Relaxed structures: F-43m ZnSe(110) on I-42d CuAlS2(101)

4 cells of ZnSe(110) on 3 of CuAlS2(101), with [1-11] along [1-3-1]; the film is strained by +3.7% and −0.8% in the plane and −1.3% along its normal. The learned potential PET-MAD placed the film on the substrate, for up to three pairs of terminations. DFT then relaxed up to 6 Å on each side of the interface, with the rest of the substrate held and the rest of the film rigid, and the same atoms of each slab alone.

The interface (24 Al, 24 Cu, 48 S, 40 Se and 40 Zn atoms), relaxed in r2SCAN+rVV10:
176
Lattice="7.9158 5.8518 0 -7.9158 5.8518 0 0 0 50.4" pbc="T T F"
S -1.652 3.98 6.536
S 3.625 3.98 6.536
S 0.986 9.832 6.536
Cu -0.097 2.683 7.146
Cu -2.736 8.535 7.146
Cu 2.542 8.535 7.146
Cu -5.603 5.254 7.774
Cu -0.326 5.254 7.774
Cu 4.951 5.254 7.774
S 1.429 1.525 8.075
S -1.209 7.377 8.075
S 4.068 7.377 8.075
Al -2.554 3.387 8.479
Al 2.724 3.387 8.479
Al 0.085 9.239 8.479
S -3.888 5.112 9.192
S 1.389 5.112 9.192
S 6.666 5.112 9.192
Al -0.009 1.062 9.774
Al -2.648 6.914 9.774
Al 2.629 6.914 9.774
S -1.331 2.801 10.331
S -3.969 8.653 10.331
S 1.308 8.653 10.331
Cu -5.279 4.571 10.935
Cu -0.001 4.571 10.935
Cu 5.276 4.571 10.935
S -6.631 6.326 11.53
S -1.354 6.326 11.53
S 3.923 6.326 11.53
Cu -2.639 2.234 12.119
Cu 2.639 2.234 12.119
Cu 0 8.086 12.119
S -3.958 4.01 12.739
S 1.319 4.01 12.739
S -1.319 9.862 12.739
Al -2.639 5.755 13.296
Al 2.639 5.755 13.296
Al 0 11.607 13.296
S -1.285 1.663 13.885
S -3.923 7.515 13.885
S 1.354 7.515 13.885
Al 0 3.424 14.474
Al -2.639 9.276 14.474
Al 2.639 9.276 14.474
S -6.597 5.169 15.032
S -1.319 5.169 15.032
S 3.958 5.169 15.032
Cu -5.277 6.945 15.652
Cu 0 6.945 15.652
Cu 5.277 6.945 15.652
S 1.285 2.853 16.24
S -1.354 8.705 16.24
S 3.923 8.705 16.24
Cu -2.639 4.614 16.829
Cu 2.639 4.614 16.829
Cu 0 10.466 16.829
S -3.958 6.39 17.449
S 1.319 6.39 17.449
S 6.597 6.39 17.449
Al 0 2.283 18.007
Al -2.639 8.134 18.007
Al 2.639 8.134 18.007
S -1.285 4.043 18.596
S 3.993 4.043 18.596
S 1.354 9.895 18.596
Al -5.287 5.803 19.174
Al -0.002 5.814 19.174
Al 5.282 5.805 19.187
S -1.296 7.582 19.726
S 1.33 1.702 19.759
S 3.954 7.552 19.757
Cu -2.627 3.466 20.367
Cu 2.659 3.473 20.372
Cu 0.14 9.261 20.468
S -4.036 5.193 20.942
S 6.624 5.187 20.896
S 1.344 5.279 20.903
Cu -2.779 7.038 21.373
Cu 0.023 1.089 21.55
Cu 2.63 7.061 21.594
S -1.223 2.932 22.099
S 3.958 2.98 22.21
S 1.301 8.743 22.416
Al -0.011 4.775 22.615
Al 5.343 4.754 22.692
Al -5.225 4.655 22.787
S -1.411 6.432 23.079
S 4.121 6.511 23.266
S -6.542 6.433 23.356
Al -2.501 2.395 23.86
Al 2.572 2.485 23.908
Al -0.375 8.203 23.946
S 1.219 4.21 24.406
S -3.766 4.191 24.456
S -1.35 10.123 24.481
Zn -7.037 6.13 25.724
Se -1.161 1.722 25.889
Zn -2.857 5.866 25.88
Se -4.788 7.429 26.077
Se 2.875 7.363 26.139
Se -0.751 7.162 26.183
Zn 1.216 5.688 26.262
Zn 4.871 6.108 26.37
Se 1.004 10.462 27.758
Zn -0.843 8.86 27.948
Zn -1.06 3.038 28.008
Se 5.036 4.409 28.047
Se -2.978 4.508 27.987
Zn 2.941 8.892 27.964
Zn 3.064 2.986 28.089
Se 1.027 4.296 28.185
Se -0.973 1.523 29.942
Zn -6.909 5.904 29.889
Zn -2.894 5.934 29.964
Zn 4.962 5.942 29.98
Zn 1.038 5.957 29.994
Se -4.9 7.336 29.999
Se -0.929 7.415 29.955
Se 2.995 7.422 29.968
Zn -0.953 3.004 31.926
Zn 3.005 3.004 31.926
Se -2.932 4.462 31.926
Se 1.026 4.462 31.926
Se 4.984 4.462 31.926
Zn -0.953 8.856 31.926
Zn 3.005 8.856 31.926
Se 1.026 10.314 31.926
Se -0.953 1.536 33.896
Zn -6.89 5.93 33.897
Zn -2.932 5.93 33.897
Zn 1.026 5.93 33.897
Zn 4.984 5.93 33.897
Se -4.911 7.388 33.896
Se -0.953 7.388 33.896
Se 3.005 7.388 33.896
Zn -0.953 3.004 35.867
Zn 3.005 3.004 35.867
Se -2.932 4.462 35.867
Se 1.026 4.462 35.867
Se 4.984 4.462 35.867
Zn -0.953 8.856 35.867
Zn 3.005 8.856 35.867
Se 1.026 10.314 35.867
Se -0.953 1.536 37.837
Zn -6.89 5.93 37.837
Zn -2.932 5.93 37.837
Zn 1.026 5.93 37.837
Zn 4.984 5.93 37.837
Se -4.911 7.388 37.837
Se -0.953 7.388 37.837
Se 3.005 7.388 37.837
Zn -0.952 3.014 39.78
Zn 3.006 3.013 39.78
Se -2.932 4.48 39.82
Se 1.026 4.48 39.82
Se 4.984 4.48 39.82
Zn -0.952 8.865 39.78
Zn 3.006 8.865 39.78
Se 1.026 10.331 39.82
Se -0.953 1.534 41.759
Zn -6.889 5.922 41.849
Zn -2.931 5.922 41.849
Zn 1.027 5.922 41.849
Zn 4.985 5.922 41.849
Se -4.911 7.386 41.759
Se -0.953 7.386 41.759
Se 3.005 7.385 41.759
Zn -0.956 3.419 43.236
Zn 3.002 3.419 43.236
Zn -0.956 9.271 43.236
Zn 3.002 9.271 43.236
Se -2.934 4.567 43.87
Se 1.024 4.567 43.87
Se 4.982 4.567 43.87
Se 1.024 10.419 43.87

The strained slab of F-43m ZnSe(110) alone (40 Se and 40 Zn atoms), relaxed in r2SCAN+rVV10:
80
Lattice="7.9158 5.8518 0 -7.9158 5.8518 0 0 0 32" pbc="T T F"
Se -0.953 1.644 7.012
Se -4.911 7.494 7.013
Se -0.952 7.495 7.012
Se 3.006 7.495 7.012
Zn -6.892 6.347 7.646
Zn -2.932 6.348 7.646
Zn 1.025 6.348 7.646
Zn 4.984 6.348 7.647
Zn -0.949 2.998 9.033
Zn 3.009 2.998 9.033
Zn -0.949 8.85 9.033
Zn 3.009 8.85 9.033
Se -2.93 4.461 9.123
Se 1.028 4.461 9.123
Se 4.986 4.461 9.124
Se 1.028 10.312 9.124
Se -0.951 1.555 11.062
Zn -6.886 5.941 11.102
Zn -2.928 5.941 11.102
Zn 1.029 5.941 11.102
Zn 4.987 5.941 11.102
Se -4.908 7.407 11.062
Se -0.95 7.407 11.062
Se 3.006 7.407 11.061
Zn -0.951 3.003 13.044
Zn 3.007 3.003 13.044
Se -2.93 4.461 13.044
Se 1.028 4.461 13.044
Se 4.986 4.461 13.044
Zn -0.951 8.854 13.044
Zn 3.007 8.854 13.044
Se 1.028 10.313 13.044
Se -0.951 1.535 15.015
Zn -6.887 5.928 15.015
Zn -2.93 5.928 15.015
Zn 1.028 5.928 15.015
Zn 4.986 5.928 15.015
Se -4.909 7.387 15.015
Se -0.951 7.387 15.015
Se 3.007 7.387 15.015
Zn -0.951 3.003 16.985
Zn 3.007 3.003 16.985
Se -2.93 4.461 16.985
Se 1.028 4.461 16.985
Se 4.986 4.461 16.985
Zn -0.951 8.854 16.985
Zn 3.007 8.854 16.985
Se 1.028 10.313 16.985
Se -0.951 1.535 18.956
Zn -6.887 5.928 18.956
Zn -2.93 5.928 18.956
Zn 1.028 5.928 18.956
Zn 4.986 5.928 18.956
Se -4.909 7.387 18.956
Se -0.951 7.387 18.956
Se 3.007 7.387 18.956
Zn -0.949 3.012 20.898
Zn 3.009 3.012 20.898
Se -2.929 4.478 20.938
Se 1.029 4.478 20.938
Se 4.987 4.478 20.938
Zn -0.949 8.864 20.898
Zn 3.009 8.864 20.898
Se 1.029 10.33 20.938
Se -0.951 1.532 22.877
Se -4.909 7.384 22.877
Se -0.951 7.384 22.877
Se 3.007 7.384 22.877
Zn -6.886 5.921 22.968
Zn -2.928 5.921 22.968
Zn 1.03 5.921 22.968
Zn 4.988 5.921 22.968
Zn -0.953 3.417 24.354
Zn 3.004 3.417 24.354
Zn -0.953 9.269 24.354
Zn 3.004 9.269 24.354
Se -2.931 4.566 24.988
Se 1.027 4.566 24.988
Se 4.985 4.566 24.988
Se 1.027 10.418 24.988

The interface (24 Al, 24 Cu, 48 S, 40 Se and 40 Zn atoms), relaxed in r2SCAN+rVV10:
176
Lattice="7.9158 5.8518 0 -7.9158 5.8518 0 0 0 50.4" pbc="T T F"
S 1.328 1.626 6.518
S -1.311 7.478 6.518
S 3.966 7.478 6.518
S -3.97 5.178 7.45
S 1.307 5.178 7.45
S 6.584 5.178 7.45
Al -3.052 3.203 7.676
Al 2.225 3.203 7.676
Al -0.414 9.055 7.676
Al 0.011 0.973 8.156
Al -2.628 6.825 8.156
Al 2.65 6.825 8.156
S -1.227 2.791 8.859
S -3.866 8.643 8.859
S 1.412 8.643 8.859
Cu -5.121 4.574 9.319
Cu 0.156 4.574 9.319
Cu 5.434 4.574 9.319
S -6.626 6.269 9.973
S -1.349 6.269 9.973
S 3.929 6.269 9.973
Cu -2.68 2.208 10.522
Cu 2.597 2.208 10.522
Cu -0.042 8.059 10.522
S -3.945 4.004 11.199
S 1.332 4.004 11.199
S -1.307 9.855 11.199
Al -2.639 5.755 11.747
Al 2.639 5.755 11.747
Al 0 11.607 11.747
S -1.285 1.663 12.335
S -3.923 7.515 12.335
S 1.354 7.515 12.335
Al 0 3.424 12.924
Al -2.639 9.276 12.924
Al 2.639 9.276 12.924
S -6.597 5.169 13.482
S -1.319 5.169 13.482
S 3.958 5.169 13.482
Cu -5.277 6.945 14.102
Cu 0 6.945 14.102
Cu 5.277 6.945 14.102
S 1.285 2.853 14.691
S -1.354 8.705 14.691
S 3.923 8.705 14.691
Cu -2.639 4.614 15.279
Cu 2.639 4.614 15.279
Cu 0 10.466 15.279
S -3.958 6.39 15.899
S 1.319 6.39 15.899
S 6.597 6.39 15.899
Al 0 2.283 16.457
Al -2.639 8.134 16.457
Al 2.639 8.134 16.457
S -1.285 4.043 17.046
S 3.993 4.043 17.046
S 1.354 9.895 17.046
Al -5.277 5.803 17.634
Al 0 5.803 17.634
Al 5.277 5.803 17.634
S 1.319 1.696 18.192
S -1.319 7.548 18.192
S 3.958 7.548 18.192
Cu -2.639 3.472 18.812
Cu 2.639 3.472 18.812
Cu 0 9.324 18.812
S 1.311 5.242 19.387
S 6.58 5.241 19.389
S -3.972 5.251 19.381
Cu 0.058 1.115 20.033
Cu -2.6 6.992 20.036
Cu 2.629 7.023 19.995
S -1.275 2.904 20.572
S -3.978 8.739 20.597
S 1.301 8.792 20.618
Al 5.258 4.643 21.112
Al -5.273 4.668 21.124
Al 0.062 4.623 21.157
S -1.161 6.439 21.748
S 4.006 6.424 21.727
S -6.531 6.409 21.834
Al -2.595 2.322 22.313
Al 2.733 2.289 22.434
Al 0.045 8.226 22.425
S -3.825 4.169 22.762
S 1.373 4.058 22.912
S -1.416 9.922 22.896
Cu -2.851 6.183 23.148
Cu 7.669 5.962 23.301
Cu 2.719 5.819 23.492
S 1.434 7.702 24.092
S -1.485 1.789 24.164
Cu -0.289 3.618 24.328
Cu 4.637 3.968 24.25
S -4.012 7.686 24.289
Cu 2.728 9.418 24.419
Se 3.498 5.28 25.919
Se -0.656 5.168 26.034
Se -0.503 10.837 26.039
Zn -2.752 6.433 26.093
Zn 1.298 6.576 26.113
Zn 5.562 6.578 26.111
Se -4.598 4.893 26.239
Zn -6.52 6.24 26.598
Zn 3.473 3.724 27.875
Se -2.543 8.033 27.942
Se 1.441 2.31 27.999
Zn -0.603 3.723 28.003
Zn -0.522 9.461 28.01
Se -2.479 2.179 28.067
Se 1.423 7.973 28.092
Zn -4.502 3.518 28.192
Se 3.441 5.09 29.949
Se -4.504 5.141 30.029
Se -0.56 5.128 30.008
Zn 1.449 6.518 30.034
Zn 5.424 6.545 30.007
Zn -6.481 6.614 29.974
Zn -2.53 6.605 29.963
Se -0.515 10.952 29.984
Se -2.512 2.191 31.956
Se 1.446 2.191 31.956
Zn -4.491 3.65 31.956
Zn -0.533 3.65 31.956
Zn 3.425 3.65 31.956
Se -2.512 8.043 31.956
Se 1.446 8.043 31.956
Zn -0.533 9.502 31.956
Se -4.491 5.117 33.926
Se -0.533 5.117 33.926
Se 3.425 5.117 33.926
Zn -6.47 6.576 33.926
Zn -2.512 6.576 33.926
Zn 1.446 6.576 33.926
Zn 5.404 6.576 33.926
Se -0.533 10.969 33.926
Se -2.512 2.191 35.897
Se 1.446 2.191 35.897
Zn -4.491 3.65 35.897
Zn -0.533 3.65 35.897
Zn 3.425 3.65 35.897
Se -2.512 8.043 35.897
Se 1.446 8.043 35.897
Zn -0.533 9.502 35.897
Se -4.491 5.117 37.867
Se -0.533 5.117 37.867
Se 3.425 5.117 37.867
Zn -6.47 6.576 37.867
Zn -2.512 6.576 37.867
Zn 1.446 6.576 37.867
Zn 5.404 6.576 37.867
Se -0.533 10.969 37.867
Se -2.512 2.174 39.85
Se 1.446 2.174 39.85
Zn -4.49 3.64 39.81
Zn -0.532 3.64 39.81
Zn 3.426 3.64 39.81
Se -2.512 8.026 39.85
Se 1.446 8.026 39.85
Zn -0.532 9.492 39.81
Se -4.492 5.12 41.789
Se -0.534 5.12 41.789
Se 3.424 5.12 41.789
Se -0.534 10.972 41.789
Zn -6.469 6.583 41.879
Zn -2.511 6.583 41.879
Zn 1.447 6.583 41.879
Zn 5.405 6.583 41.879
Zn -0.536 3.235 43.266
Zn 3.422 3.235 43.266
Zn -0.536 9.087 43.266
Zn 3.422 9.087 43.266
Se -2.514 2.086 43.9
Se 1.444 2.086 43.9
Se -2.514 7.938 43.9
Se 1.444 7.938 43.9
